Crystal record: Cu3AgGe2S4Te2 (P1)

This crystal was derived from Ag2GeS2Te (Imm2; itself a constructed crystal) by replacing 75% of the Ag by Cu in an ordered pattern.

Method
r2SCAN: meta-GGA DFT (our DFT code), gave the structure
HSE06: hybrid DFT (VASP), at the r2SCAN geometry

Computing times, on virtual CPUs of a shared AMD EPYC server
Method | k-points | One run
r2SCAN (our DFT code) | 4×4×4 | 2.3 min on 1 CPU
r2SCAN+D3(BJ) (our DFT code) | 4×4×4 | 91 s on 1 CPU
HSE06 (VASP) | 3×3×2 | not given
PBE0-1/3+SOC (our DFT code) | 3×3×3 | 3.8 min on 16 CPUs
One run is the wall time to compute the 12-atom cell from scratch, at fixed geometry with those k-points, plus any analysis of its bands, orbitals and charges, which differs between methods. Semilocal runs correct the energies, forces and stresses of PBE0-1/3+SOC (our DFT code) for a coarse k-mesh, and a single run's time leaves them out.

Spin-orbit coupling is left out of the properties listed below, though the crystal holds Te. The formation energy's elemental references include the S8 molecule.

Properties
Property | r2SCAN | HSE06
Band gap (eV) | 0.38 | 1.12
Formation energy (eV/atom) | −0.291 | n/a
Volume per atom (Å³) | 21.86 | n/a

In r2SCAN the gap is direct in this ordered cell; the valence edge is mainly S p and Cu d. PBE0-1/3 typically makes a semiconductor's gap 1.1 eV too wide. The hybrid PBE0-1/3+SOC in our DFT code disagrees on the band gap, giving 2.35 eV. LDA in the program GPAW disagrees on the band gap, giving 0.05 eV.

Stability
At 0 K, r2SCAN finds no imaginary vibration at the zone centre. Its r2SCAN energy of mixing from Ag2GeS2Te and Cu2GeS2Te in the Imm2 structure is +4 meV/atom.

Structure
The crystal is triclinic (P1). Its primitive cell in extended XYZ format, in Å:
12
Lattice="2.0058 5.7934 -2.7934 1.9898 -5.8202 -2.8583 -3.9964 -0.0378 -5.6522" pbc="T T T"
S 1.876 3.775 -4.314
S 0.128 -1.974 -7.157
S 0.001 1.965 -7.228
S -0.004 1.78 -1.751
Ge -0.018 -0.055 -0.496
Ge 0.018 0.001 -6.102
Cu -0.05 -3.702 -5.648
Cu -1.961 2.1 -8.378
Cu 0.003 3.673 -5.664
Ag 2.005 -2.204 -2.874
Te -2.02 -0.002 -4.402
Te 2.024 0.117 -4.416